Relaxed point defects in Zn3Se2Te (P3m1)

Each is one defect in a periodic cell, named by the atoms that it adds and removes. Nearby atoms may have rearranged, and its site needn't be the most stable one. Unless it was free, the lattice is the bulk crystal's, which may come from another functional.

One Se vacancy (Se17Te9Zn27, charge -2), loosely relaxed in r2SCAN+rVV10:
53
Lattice="6.1459 -3.5484 -10.0229 0 7.0967 -10.0229 6.1459 3.5484 10.0229" pbc="T T T"
Zn 6.142 1.22 -13.726
Zn 4.13 4.706 -13.739
Zn 8.186 4.735 -13.653
Te 6.149 1.176 -11.074
Te 4.106 4.717 -11.087
Te 8.21 4.735 -11.025
Zn 6.155 3.539 -10.046
Zn 11.859 6.833 -8.925
Se 8.268 0.014 -7.653
Se 4.123 7.143 -7.659
Se 4.217 -0.078 -7.588
Se 6.116 3.521 -7.595
Se 10.219 3.471 -7.638
Se 2.032 3.719 -7.59
Se 8.133 7.103 -7.615
Zn 10.371 5.948 -7.221
Zn 1.738 6.669 -6.953
Zn 6.674 -1.798 -6.944
Zn 4.005 2.321 -6.915
Zn 8.199 2.335 -6.87
Zn 6.115 5.91 -6.884
Se 10.285 5.934 -4.622
Se 6.17 -1.201 -4.504
Se 2.027 5.962 -4.515
Se 4.049 2.345 -4.425
Se 8.216 2.363 -4.397
Se 6.151 5.941 -4.411
Zn 6.137 1.168 -3.724
Zn 4.075 4.739 -3.739
Zn 8.261 4.77 -3.721
Zn 10.278 1.172 -3.556
Zn 6.161 8.307 -3.572
Zn 2.026 1.168 -3.511
Te 6.109 1.176 -1.083
Te 4.079 4.706 -1.1
Te 8.237 4.76 -1.067
Te 1.817 1.035 -0.878
Te 10.329 1.121 -0.894
Te 6.148 8.407 -0.924
Zn 4.029 0.031 -0.086
Zn 2.075 3.453 -0.083
Zn 6.175 3.561 -0.099
Zn 4.152 7.055 -0.055
Zn 8.174 0.044 -0.032
Zn 10.241 3.522 0.012
Zn 8.17 7.119 0.009
Se 6.216 3.589 2.359
Zn 4.178 2.409 3.118
Zn 8.268 2.392 3.121
Zn 6.207 5.963 3.123
Se 4.112 2.376 5.607
Se 8.197 2.376 5.606
Se 6.15 5.914 5.613

One Se vacancy (Se17Te9Zn27, charge +1, atomic moments summing to 0.4 μB), loosely relaxed in r2SCAN+rVV10:
53
Lattice="6.1459 -3.5484 -10.0229 0 7.0967 -10.0229 6.1459 3.5484 10.0229" pbc="T T T"
Se 6.155 3.545 -17.599
Zn 8.258 4.695 -13.751
Zn 6.167 1.158 -13.648
Zn 3.683 4.469 -13.533
Te 8.184 4.735 -11.126
Te 6.143 1.17 -11.035
Te 4.123 4.742 -11.031
Zn 6.186 3.53 -10.065
Zn 8.23 7.071 -10.065
Zn 4.108 -0.006 -10.002
Zn 0 7.09 -10.017
Se 4.162 -0.038 -7.553
Se 8.214 0.001 -7.583
Se 2.07 3.532 -7.619
Se 10.254 3.544 -7.635
Se 6.153 3.553 -7.632
Se 4.108 7.09 -7.626
Se 8.194 7.086 -7.632
Zn 4.127 2.35 -6.9
Zn 8.202 2.382 -6.902
Zn 2.072 5.896 -6.887
Zn 6.154 5.91 -6.867
Zn 10.237 5.905 -6.902
Zn 6.222 -1.211 -6.797
Se 4.068 2.372 -4.438
Se 8.251 2.387 -4.445
Se 2.038 5.899 -4.434
Se 6.143 5.912 -4.413
Se 10.246 5.853 -4.444
Zn 4.088 4.739 -3.656
Zn 6.121 8.28 -3.656
Zn 2.031 1.191 -3.619
Zn 10.281 1.181 -3.625
Zn 8.189 4.729 -3.643
Zn 6.168 1.615 -3.543
Te 2.031 1.19 -1.012
Te 6.155 1.158 -1.019
Te 10.256 1.189 -1.009
Te 4.091 4.728 -1.027
Te 8.208 4.723 -1.013
Te 6.148 8.286 -1.028
Zn 4.092 7.102 -0.05
Zn 4.074 0.024 -0.034
Zn 6.148 3.549 -0.027
Zn 2.054 3.553 0
Zn 8.197 7.095 -0.023
Se 6.172 3.537 2.402
Zn 8.224 2.347 3.124
Zn 4.129 2.354 3.136
Zn 6.162 5.905 3.137
Se 4.101 2.384 5.587
Se 8.162 2.381 5.588
Se 6.15 5.914 5.595

One Se vacancy (Se17Te9Zn27, charge -1, atomic moments summing to 0.5 μB), relaxed in r2SCAN+rVV10:
53
Lattice="6.1459 -3.5484 -10.0229 0 7.0967 -10.0229 6.1459 3.5484 10.0229" pbc="T T T"
Zn 5.979 3.468 -19.047
Zn 6.139 1.218 -13.716
Zn 4.129 4.706 -13.732
Zn 8.19 4.734 -13.672
Te 6.151 1.18 -11.07
Te 4.109 4.725 -11.085
Te 8.2 4.732 -11.041
Zn 6.152 3.541 -10.04
Se 4.208 -0.067 -7.591
Se 8.241 -0.019 -7.638
Se 6.139 3.536 -7.588
Se 10.229 3.485 -7.639
Se 2.033 3.711 -7.595
Se 4.087 7.133 -7.638
Se 8.155 7.114 -7.626
Zn 10.343 5.939 -7.173
Zn 6.445 -1.692 -7.049
Zn 1.748 6.359 -7.04
Zn 4.06 2.345 -6.883
Zn 6.123 5.918 -6.853
Zn 8.204 2.321 -6.841
Se 6.17 -1.244 -4.557
Se 10.284 5.934 -4.608
Se 1.997 5.97 -4.549
Se 4.048 2.341 -4.41
Se 8.226 2.354 -4.375
Se 6.146 5.953 -4.387
Zn 6.144 1.141 -3.752
Zn 4.063 4.747 -3.754
Zn 8.253 4.765 -3.719
Zn 2.011 1.158 -3.533
Zn 10.292 1.166 -3.539
Zn 6.15 8.323 -3.545
Te 6.116 1.17 -1.1
Te 4.075 4.711 -1.107
Te 8.227 4.764 -1.064
Te 1.846 1.054 -0.868
Te 6.142 8.432 -0.863
Te 10.349 1.123 -0.843
Zn 4.053 0.028 -0.065
Zn 2.07 3.478 -0.064
Zn 6.167 3.556 -0.106
Zn 4.133 7.057 -0.058
Zn 8.174 0.035 -0.043
Zn 10.24 3.544 0.005
Zn 8.179 7.123 -0.006
Se 6.208 3.583 2.357
Zn 4.168 2.404 3.131
Zn 8.258 2.395 3.136
Zn 6.193 5.953 3.135
Se 4.113 2.379 5.618
Se 8.191 2.367 5.62
Se 6.147 5.915 5.622

One Se vacancy (Se17Te9Zn27, charge -3, atomic moments summing to 0.5 μB), loosely relaxed in r2SCAN+rVV10:
53
Lattice="6.1459 -3.5484 -10.0229 0 7.0967 -10.0229 6.1459 3.5484 10.0229" pbc="T T T"
Zn 5.771 3.535 -18.775
Zn 6.15 1.202 -13.699
Zn 4.155 4.707 -13.749
Zn 8.187 4.725 -13.676
Te 6.146 1.173 -11.05
Te 4.103 4.729 -11.088
Te 8.209 4.737 -11.032
Zn 6.149 3.547 -10.039
Se 4.161 -0.015 -7.597
Se 8.275 0.016 -7.642
Se 10.218 3.448 -7.638
Se 6.104 3.543 -7.595
Se 2.018 3.696 -7.603
Se 4.103 7.112 -7.63
Se 8.173 7.092 -7.608
Zn 6.623 -1.83 -7.168
Zn 10.495 5.909 -7.209
Zn 1.62 6.476 -6.96
Zn 3.969 2.335 -6.932
Zn 8.183 2.338 -6.897
Zn 6.133 5.956 -6.891
Se 6.186 -1.242 -4.586
Se 10.292 5.915 -4.593
Se 2.047 5.925 -4.461
Se 4.064 2.337 -4.427
Se 8.189 2.37 -4.423
Se 6.154 5.951 -4.401
Zn 6.139 1.111 -3.749
Zn 4.095 4.725 -3.707
Zn 8.254 4.77 -3.718
Zn 10.243 1.194 -3.571
Zn 2.043 1.164 -3.516
Zn 6.161 8.315 -3.534
Te 6.119 1.155 -1.09
Te 4.102 4.714 -1.073
Te 8.215 4.777 -1.065
Te 1.838 1.067 -0.891
Te 10.335 1.143 -0.935
Te 6.141 8.485 -0.893
Zn 2.084 3.472 -0.062
Zn 6.181 3.533 -0.086
Zn 4.176 7.079 -0.053
Zn 4.033 0.042 -0.049
Zn 8.209 0.05 -0.02
Zn 10.22 3.524 0.01
Zn 8.142 7.144 -0.01
Se 6.202 3.565 2.369
Zn 4.163 2.375 3.117
Zn 8.263 2.378 3.11
Zn 6.197 5.944 3.117
Se 4.113 2.381 5.606
Se 8.202 2.368 5.605
Se 6.151 5.903 5.607

One Te vacancy (Se18Te8Zn27, charge +2), relaxed in r2SCAN+rVV10:
53
Lattice="6.1459 -3.5484 -10.0229 0 7.0967 -10.0229 6.1459 3.5484 10.0229" pbc="T T T"
Se 6.165 3.553 -17.611
Zn 8.196 4.73 -14.226
Zn 6.109 1.177 -13.72
Zn 4.077 4.703 -13.724
Te 6.197 1.182 -11.08
Te 4.125 4.782 -11.082
Zn 5.776 3.336 -9.867
Se 4.093 0.002 -7.635
Se 8.197 -0.023 -7.587
Se 2.047 3.536 -7.639
Se 6.164 3.556 -7.557
Se 10.226 3.556 -7.566
Se 4.08 7.105 -7.584
Se 8.195 7.076 -7.558
Zn 6.122 -1.172 -6.879
Zn 8.202 2.315 -6.857
Zn 4.082 2.352 -6.85
Zn 2.052 5.872 -6.875
Zn 6.109 5.936 -6.856
Zn 10.289 5.932 -6.858
Se 6.124 -1.173 -4.41
Se 4.085 2.359 -4.411
Se 8.191 2.378 -4.418
Se 2.043 5.886 -4.407
Se 6.152 5.91 -4.416
Se 10.227 5.907 -4.419
Zn 2.048 1.182 -3.653
Zn 6.159 1.213 -3.701
Zn 10.231 1.217 -3.694
Zn 4.131 4.724 -3.696
Zn 8.193 4.731 -3.654
Zn 6.17 8.253 -3.694
Te 6.107 1.124 -1.06
Te 10.273 1.138 -1.057
Te 4.032 4.72 -1.058
Te 6.12 8.334 -1.056
Te 2.045 1.181 -1.027
Te 8.186 4.731 -1.032
Zn 6.13 3.531 -0.059
Zn 10.252 3.546 -0.051
Zn 8.2 7.111 -0.057
Zn 0.031 0.018 0.03
Zn 4.063 0.015 0.035
Zn 2.044 3.51 0.031
Zn 4.471 6.876 0.144
Zn 8.192 0.432 0.154
Se 6.156 3.553 2.383
Zn 4.136 2.382 3.149
Zn 8.199 2.385 3.172
Zn 6.164 5.903 3.169
Se 4.119 2.382 5.619
Se 8.194 2.375 5.612
Se 6.151 5.911 5.611

One Te vacancy (Se18Te8Zn27, charge -2), relaxed in r2SCAN+rVV10:
53
Lattice="6.1459 -3.5484 -10.0229 0 7.0967 -10.0229 6.1459 3.5484 10.0229" pbc="T T T"
Se 6.122 3.535 -17.649
Zn 6.152 1.105 -13.603
Zn 4.055 4.764 -13.611
Zn 7.962 4.535 -13.459
Zn 7.138 4.11 -11.24
Te 6.211 1.388 -11.013
Te 4.309 4.694 -11.006
Zn 4.18 0.032 -10.088
Zn 2.127 3.571 -10.093
Zn 4.142 7.077 -10.07
Zn 9.668 4.207 -10.041
Zn 8.405 6.38 -10.011
Se 6.161 3.556 -7.74
Se 4.065 0.028 -7.626
Se 8.176 0.015 -7.611
Se 2.051 3.513 -7.634
Se 10.204 3.56 -7.609
Se 4.092 7.079 -7.607
Se 8.17 7.079 -7.573
Zn 6.12 -1.18 -6.903
Zn 4.198 2.422 -6.85
Zn 2.034 5.885 -6.91
Zn 8.117 2.421 -6.841
Zn 6.149 5.811 -6.837
Zn 10.21 5.899 -6.801
Se 6.076 -1.183 -4.468
Se 2.022 5.798 -4.482
Se 8.177 2.34 -4.382
Se 4.11 2.358 -4.368
Se 6.115 5.897 -4.38
Se 10.249 5.914 -4.359
Zn 2.043 1.173 -3.654
Zn 8.192 4.722 -3.657
Zn 6.142 1.134 -3.581
Zn 10.212 1.097 -3.588
Zn 4.064 4.72 -3.558
Zn 6.057 8.277 -3.601
Te 10.186 1.122 -0.955
Te 2.103 1.232 -1.015
Te 8.189 4.715 -1.021
Te 6.053 8.252 -0.967
Te 6.329 1.01 -0.943
Te 4.069 5.008 -0.936
Zn 0.044 0.017 -0.071
Zn 6.101 3.514 -0.06
Zn 2.076 3.632 -0.06
Se 6.085 3.512 2.413
Zn 6.11 5.905 3.131
Zn 4.026 2.328 3.237
Zn 8.173 2.349 3.15
Se 8.121 2.348 5.631
Se 6.098 5.852 5.613
Se 3.931 2.264 5.707

One Te vacancy (Se18Te8Zn27, charge -3, atomic moments summing to 0.5 μB), loosely relaxed in r2SCAN+rVV10:
53
Lattice="6.1459 -3.5484 -10.0229 0 7.0967 -10.0229 6.1459 3.5484 10.0229" pbc="T T T"
Se 6.115 3.544 -17.657
Zn 6.171 1.14 -13.604
Zn 4.067 4.769 -13.592
Zn 7.957 4.671 -13.307
Zn 7.292 4.013 -11.094
Te 6.204 1.402 -11.013
Te 4.344 4.662 -10.995
Zn 8.461 6.33 -10.155
Zn 4.21 0.026 -10.12
Zn 2.112 3.6 -10.126
Zn 4.16 7.056 -10.094
Zn 9.547 4.084 -9.963
Se 6.148 3.551 -7.719
Se 4.041 0.029 -7.648
Se 8.172 0.013 -7.628
Se 2.056 3.526 -7.649
Se 10.217 3.549 -7.558
Se 4.095 7.077 -7.623
Se 8.172 7.078 -7.634
Zn 6.095 -1.161 -6.913
Zn 2.032 5.892 -6.891
Zn 4.187 2.415 -6.845
Zn 8.113 2.415 -6.842
Zn 6.167 5.825 -6.844
Zn 10.194 5.914 -6.817
Se 6.049 -1.149 -4.485
Se 2.024 5.874 -4.465
Se 8.173 2.341 -4.379
Se 4.086 2.375 -4.364
Se 6.115 5.909 -4.382
Se 10.245 5.924 -4.367
Zn 8.19 4.726 -3.652
Zn 6.119 1.148 -3.576
Zn 10.231 1.113 -3.595
Zn 2.038 1.167 -3.634
Zn 4.042 4.743 -3.573
Zn 6.048 8.29 -3.583
Te 6.339 1.012 -0.951
Te 10.19 1.144 -0.971
Te 2.089 1.198 -0.999
Te 8.198 4.723 -1.022
Te 4.083 4.95 -0.951
Te 5.982 8.205 -0.952
Zn 6.102 3.494 -0.094
Zn 2.056 3.621 -0.084
Se 6.097 3.516 2.394
Zn 6.136 5.903 3.141
Zn 4.04 2.335 3.218
Zn 8.167 2.324 3.156
Se 8.123 2.343 5.645
Se 6.119 5.875 5.619
Se 3.954 2.296 5.675
Zn 6.158 3.524 9.936

One interstitial Se atom (Se19Te9Zn27, charge -2), relaxed in r2SCAN+rVV10:
55
Lattice="6.1459 -3.5484 -10.0229 0 7.0967 -10.0229 6.1459 3.5484 10.0229" pbc="T T T"
Se 5.91 3.422 -17.845
Se 8.19 4.73 -16.09
Zn 6.094 1.131 -13.663
Zn 4.023 4.719 -13.663
Zn 8.233 4.714 -13.728
Te 6.078 1.176 -11.059
Te 4.057 4.652 -11.063
Te 8.188 4.728 -11.069
Zn 6.149 3.541 -10.061
Zn 4.081 0.009 -9.962
Zn 2.046 3.526 -9.954
Se 8.182 0.264 -7.819
Se 4.319 6.966 -7.82
Se 4.109 -0.008 -7.554
Se 6.12 3.535 -7.633
Se 10.267 3.533 -7.623
Se 8.192 7.124 -7.633
Se 2.05 3.577 -7.549
Zn 4.087 2.359 -6.851
Zn 8.191 2.447 -6.929
Zn 6.216 5.872 -6.935
Zn 10.17 5.874 -6.926
Zn 6.219 -1.225 -6.79
Zn 2.052 6 -6.786
Se 8.189 2.382 -4.459
Se 6.167 5.898 -4.458
Se 10.227 5.908 -4.458
Se 4.087 2.364 -4.411
Se 5.926 -1.052 -4.212
Se 2.065 5.643 -4.214
Zn 8.2 4.728 -3.665
Zn 2.048 1.181 -3.625
Zn 6.119 1.257 -3.639
Zn 10.259 1.255 -3.641
Zn 4.167 4.671 -3.624
Zn 6.228 8.244 -3.624
Te 2.064 1.175 -1.014
Te 6.201 1.249 -1.037
Te 10.218 1.242 -1.039
Te 4.17 4.741 -1.023
Te 8.194 4.732 -1.003
Te 6.174 8.213 -1.025
Zn 4.196 -0.056 -0.165
Zn 2.057 3.619 -0.155
Zn 8.211 -0.007 -0.038
Zn 4.09 7.103 -0.023
Zn 6.166 3.559 0.069
Se 6.115 3.528 2.474
Zn 4.023 2.314 3.237
Zn 8.194 2.378 3.172
Zn 6.165 5.902 3.168
Se 8.188 2.37 5.614
Se 6.149 5.91 5.608
Se 4.333 2.486 5.81
Zn 6.096 3.51 9.866

One interstitial Se atom (Se19Te9Zn27, charge -1, atomic moments summing to 0.7 μB), relaxed in r2SCAN+rVV10:
55
Lattice="6.1459 -3.5484 -10.0229 0 7.0967 -10.0229 6.1459 3.5484 10.0229" pbc="T T T"
Se 5.916 3.42 -17.815
Se 8.239 4.756 -16.106
Zn 6.127 1.205 -13.685
Zn 4.028 4.725 -13.673
Zn 8.246 4.884 -13.691
Te 6.115 1.171 -11.066
Te 4.069 4.64 -11.074
Te 8.187 4.749 -11.061
Zn 4.187 7.025 -10.185
Zn 6.159 3.534 -10.066
Zn 10.218 3.537 -10.056
Zn 4.083 0.02 -9.997
Zn 2.051 3.517 -9.973
Se 4.334 6.913 -7.807
Se 8.148 0.122 -7.731
Se 4.08 0.003 -7.582
Se 6.148 3.487 -7.635
Se 10.228 3.493 -7.626
Se 2.047 3.558 -7.567
Se 8.191 7.109 -7.625
Zn 8.181 2.367 -6.869
Zn 6.242 5.817 -6.911
Zn 10.159 5.842 -6.916
Zn 2.065 5.98 -6.911
Zn 6.095 -1.263 -6.794
Zn 4.092 2.364 -6.848
Se 10.229 5.916 -4.453
Se 4.066 2.411 -4.41
Se 8.187 2.38 -4.423
Se 6.177 5.915 -4.446
Se 5.934 -1.029 -4.256
Se 2.077 5.808 -4.316
Zn 8.203 4.733 -3.659
Zn 2.049 1.193 -3.632
Zn 6.09 1.29 -3.632
Zn 10.29 1.306 -3.624
Zn 4.155 4.736 -3.648
Zn 6.263 8.252 -3.598
Te 2.053 1.131 -1.016
Te 6.18 1.241 -1.036
Te 10.21 1.241 -1.028
Te 4.102 4.723 -1.028
Te 8.177 4.725 -1.012
Te 6.163 8.203 -1.005
Zn 2.034 3.53 -0.103
Zn 8.197 0.009 -0.027
Zn 6.136 3.561 0.035
Se 6.125 3.536 2.452
Zn 8.186 2.368 3.162
Zn 6.148 5.909 3.172
Zn 4.182 2.229 3.295
Se 8.198 2.387 5.602
Se 6.175 5.964 5.61
Se 4.366 2.519 5.832
Zn 6.076 3.503 9.878

One interstitial Te atom (Se18Te10Zn27, charge -2), loosely relaxed in r2SCAN+rVV10:
55
Lattice="6.1459 -3.5484 -10.0229 0 7.0967 -10.0229 6.1459 3.5484 10.0229" pbc="T T T"
Te 6.726 3.801 -16.33
Zn 8.018 4.605 -14.141
Zn 6.224 1.177 -13.637
Zn 4.123 4.798 -13.648
Te 8.239 4.767 -11.184
Te 6.155 1.202 -10.991
Te 4.141 4.753 -11.02
Zn 2.109 3.577 -10.051
Zn 6.254 3.618 -10.063
Zn 8.174 0.008 -9.973
Zn 10.208 3.606 -10.03
Zn 8.665 6.963 -9.828
Se 10.771 7.231 -8.606
Se 4.015 -0.03 -7.618
Se 8.196 0.087 -7.551
Se 2.098 3.477 -7.623
Se 6.088 3.531 -7.629
Se 10.251 3.567 -7.58
Se 4.133 7.057 -7.617
Se 7.896 7.016 -7.361
Zn 8.178 2.448 -6.917
Zn 4.107 2.277 -6.842
Zn 6.096 -0.867 -6.664
Zn 5.993 5.812 -6.691
Zn 10.141 5.912 -6.734
Zn 2.397 5.658 -6.629
Se 8.13 2.466 -4.489
Se 4.129 2.309 -4.368
Se 6.111 5.809 -4.271
Se 10.238 5.913 -4.278
Se 6.028 -0.841 -4.163
Se 2.323 5.601 -4.119
Zn 10.22 1.24 -4.039
Zn 6.1 8.213 -3.673
Zn 2.072 1.184 -3.596
Zn 8.229 4.752 -3.556
Zn 6.179 1.394 -3.369
Zn 4.253 4.499 -3.329
Te 10.208 1.303 -1.53
Te 6.167 8.203 -1.069
Te 2.105 1.191 -0.961
Te 8.225 4.73 -0.928
Te 6.377 1.166 -0.793
Te 4.18 4.678 -0.767
Zn 10.288 3.42 -0.06
Zn 4.226 0.026 -0.027
Zn 6.245 3.505 0.171
Se 6.144 3.541 2.563
Zn 6.156 5.941 3.132
Zn 4.062 2.308 3.173
Zn 8.155 2.261 3.254
Se 4.052 2.317 5.585
Se 6.212 5.942 5.55
Se 8.158 2.359 5.697
Zn 6.049 3.569 9.579

One interstitial Te atom (Se18Te10Zn27, charge -1, atomic moments summing to 0.6 μB), loosely relaxed in r2SCAN+rVV10:
55
Lattice="6.1459 -3.5484 -10.0229 0 7.0967 -10.0229 6.1459 3.5484 10.0229" pbc="T T T"
Te 6.58 3.676 -16.465
Zn 8.079 4.649 -13.842
Zn 6.168 1.189 -13.643
Zn 4.104 4.747 -13.643
Te 8.241 4.777 -11.085
Te 6.161 1.2 -11.005
Te 4.128 4.73 -11.019
Zn 6.224 3.592 -10.054
Zn 4.159 -0.091 -10.045
Zn 8.181 0.006 -9.994
Zn 2.106 3.553 -10.025
Zn 10.237 3.59 -10.015
Zn 4.188 7.087 -10.034
Zn 8.506 7.072 -9.875
Se 10.929 7.278 -8.605
Se 4.078 -0.018 -7.588
Se 8.224 0.069 -7.568
Se 2.101 3.475 -7.596
Se 6.117 3.53 -7.627
Se 10.263 3.549 -7.574
Se 4.148 7.08 -7.604
Se 7.957 7.059 -7.438
Zn 8.188 2.426 -6.899
Zn 4.127 2.3 -6.836
Zn 6.042 5.828 -6.756
Zn 10.107 5.878 -6.775
Zn 2.402 5.685 -6.679
Zn 6.175 -0.892 -6.649
Se 8.122 2.434 -4.47
Se 4.127 2.336 -4.369
Se 6.127 5.828 -4.328
Se 10.182 5.886 -4.291
Se 6.085 -0.946 -4.164
Se 2.248 5.716 -4.16
Zn 10.187 1.206 -3.972
Zn 6.125 8.213 -3.692
Zn 2.076 1.193 -3.606
Zn 8.19 4.723 -3.532
Zn 6.162 1.338 -3.41
Zn 4.224 4.582 -3.404
Te 10.182 1.291 -1.435
Te 6.178 8.174 -1.087
Te 2.121 1.197 -0.983
Te 8.224 4.712 -0.912
Te 6.292 1.189 -0.822
Te 4.161 4.696 -0.826
Zn 6.21 3.536 0.158
Se 6.161 3.549 2.555
Zn 4.089 2.333 3.18
Zn 8.195 2.313 3.243
Zn 6.169 5.932 3.184
Se 4.056 2.31 5.597
Se 6.181 5.933 5.604
Se 8.178 2.365 5.685
Zn 6.098 3.536 9.509

Se in place of one Zn atom (Se19Te9Zn26, charge +2), relaxed in r2SCAN+rVV10:
54
Lattice="6.1459 -3.5484 -10.0229 0 7.0967 -10.0229 6.1459 3.5484 10.0229" pbc="T T T"
Se 6.189 3.533 -17.377
Zn 6.14 1.195 -13.682
Zn 4.108 4.722 -13.686
Zn 8.182 4.727 -13.684
Te 6.131 1.188 -11.051
Te 4.095 4.722 -11.055
Te 8.179 4.733 -11.054
Zn 4.11 0.068 -9.982
Zn 8.153 0.068 -9.984
Zn 2.122 3.533 -9.975
Zn 6.144 3.548 -10.02
Zn 10.17 3.545 -9.991
Zn 4.14 7.023 -9.974
Zn 8.145 7.048 -9.987
Se 4.107 -0.012 -7.581
Se 8.192 -0.002 -7.584
Se 2.051 3.542 -7.578
Se 6.139 3.546 -7.602
Se 10.247 3.556 -7.589
Se 4.106 7.091 -7.577
Se 8.208 7.096 -7.585
Zn 4.108 2.36 -6.855
Zn 8.188 2.374 -6.878
Zn 6.161 5.9 -6.862
Zn 6.158 -1.162 -6.805
Zn 2.112 5.878 -6.785
Zn 10.239 5.904 -6.817
Se 6.141 -1.168 -4.369
Se 4.101 2.369 -4.401
Se 8.171 2.377 -4.428
Se 2.056 5.906 -4.353
Se 6.142 5.899 -4.409
Se 10.227 5.908 -4.378
Zn 2.034 1.182 -3.827
Zn 10.233 1.186 -3.832
Zn 6.139 8.284 -3.831
Zn 6.146 1.184 -3.656
Zn 4.099 4.729 -3.654
Zn 8.194 4.729 -3.659
Te 10.094 1.269 -1.152
Te 2.13 1.23 -1.117
Te 6.146 8.16 -1.131
Te 6.126 1.194 -1.013
Te 4.095 4.723 -1.014
Te 8.169 4.73 -1.018
Zn 6.144 3.547 0.02
Se 6.148 3.545 2.431
Zn 4.104 2.365 3.144
Zn 6.146 5.908 3.146
Zn 8.197 2.365 3.151
Se 4.074 2.358 5.596
Se 8.205 2.357 5.603
Se 6.136 5.934 5.598
Se 6.125 3.549 9.857

Se in place of one Zn atom (Se19Te9Zn26, charge +1, atomic moments summing to 0.7 μB), loosely relaxed in r2SCAN+rVV10:
54
Lattice="6.1459 -3.5484 -10.0229 0 7.0967 -10.0229 6.1459 3.5484 10.0229" pbc="T T T"
Se 6.148 3.548 -17.482
Zn 6.142 1.19 -13.678
Zn 4.101 4.727 -13.682
Zn 8.188 4.73 -13.678
Te 6.136 1.169 -11.042
Te 4.115 4.718 -11.046
Te 8.216 4.757 -11.045
Zn 6.181 3.541 -10.053
Zn 8.15 0.027 -9.963
Zn 10.206 3.562 -9.978
Zn 8.152 7.07 -9.965
Zn 4.105 0.083 -9.949
Zn 2.161 3.525 -9.935
Zn 4.136 7.014 -9.948
Se 4.106 -0.006 -7.554
Se 8.178 -0.015 -7.562
Se 6.142 3.547 -7.636
Se 10.248 3.566 -7.572
Se 4.081 7.088 -7.553
Se 8.207 7.094 -7.564
Se 2.05 3.562 -7.545
Zn 4.114 2.371 -6.862
Zn 8.186 2.373 -6.892
Zn 6.152 5.898 -6.883
Zn 6.147 -1.235 -6.788
Zn 2.004 5.941 -6.784
Zn 10.289 5.938 -6.793
Se 4.118 2.382 -4.418
Se 8.15 2.386 -4.448
Se 6.138 5.873 -4.438
Se 10.222 5.905 -4.351
Se 6.141 -1.164 -4.345
Se 2.056 5.907 -4.341
Zn 2.06 1.191 -3.809
Zn 10.202 1.206 -3.777
Zn 6.143 8.241 -3.788
Zn 8.189 4.727 -3.651
Zn 6.144 1.187 -3.641
Zn 4.097 4.73 -3.641
Te 2.212 1.239 -1.151
Te 10.004 1.355 -1.147
Te 6.21 8.035 -1.146
Te 6.112 1.187 -0.991
Te 4.076 4.725 -0.993
Te 8.17 4.737 -1
Zn 6.136 3.551 0.026
Se 6.139 3.549 2.443
Zn 4.097 2.365 3.176
Zn 8.193 2.365 3.161
Zn 6.144 5.913 3.167
Se 4.091 2.367 5.63
Se 8.192 2.356 5.613
Se 6.133 5.922 5.62
Se 6.135 3.523 9.376

Te in place of one Zn atom (Se18Te10Zn26, charge +2), loosely relaxed in r2SCAN+rVV10:
54
Lattice="6.1459 -3.5484 -10.0229 0 7.0967 -10.0229 6.1459 3.5484 10.0229" pbc="T T T"
Se 6.207 3.548 -17.215
Zn 6.145 1.192 -13.68
Zn 4.104 4.728 -13.682
Zn 8.185 4.727 -13.68
Te 6.127 1.186 -11.051
Te 4.084 4.73 -11.056
Te 8.191 4.741 -11.05
Zn 4.1 0.071 -9.991
Zn 8.144 0.075 -9.972
Zn 2.125 3.518 -9.98
Zn 10.168 3.528 -9.992
Zn 6.143 3.554 -10.045
Zn 4.137 7.029 -9.977
Zn 8.134 7.061 -9.998
Se 4.107 -0.016 -7.592
Se 8.195 0.004 -7.577
Se 2.058 3.549 -7.582
Se 6.141 3.546 -7.63
Se 10.259 3.561 -7.592
Se 4.116 7.09 -7.581
Se 8.233 7.095 -7.596
Zn 4.118 2.358 -6.875
Zn 8.188 2.39 -6.896
Zn 6.18 5.894 -6.892
Zn 6.158 -1.119 -6.769
Zn 2.146 5.871 -6.753
Zn 10.236 5.891 -6.775
Se 8.152 2.388 -4.454
Se 4.107 2.374 -4.423
Se 6.142 5.88 -4.442
Se 6.142 -1.157 -4.34
Se 2.072 5.899 -4.326
Se 10.222 5.905 -4.345
Zn 10.219 1.193 -3.887
Zn 6.134 8.265 -3.871
Zn 2.043 1.184 -3.837
Zn 8.187 4.728 -3.655
Zn 6.142 1.193 -3.649
Zn 4.108 4.721 -3.64
Te 10.016 1.316 -1.225
Te 6.145 8.054 -1.189
Te 2.17 1.266 -1.13
Te 6.113 1.198 -1.01
Te 4.089 4.709 -1
Te 8.163 4.725 -1.016
Te 12.218 -0.019 -0.082
Zn 6.143 3.545 0.031
Se 6.154 3.546 2.438
Zn 4.108 2.363 3.14
Zn 8.203 2.361 3.149
Zn 6.157 5.911 3.144
Se 4.072 2.356 5.587
Se 8.2 2.357 5.6
Se 6.14 5.932 5.594
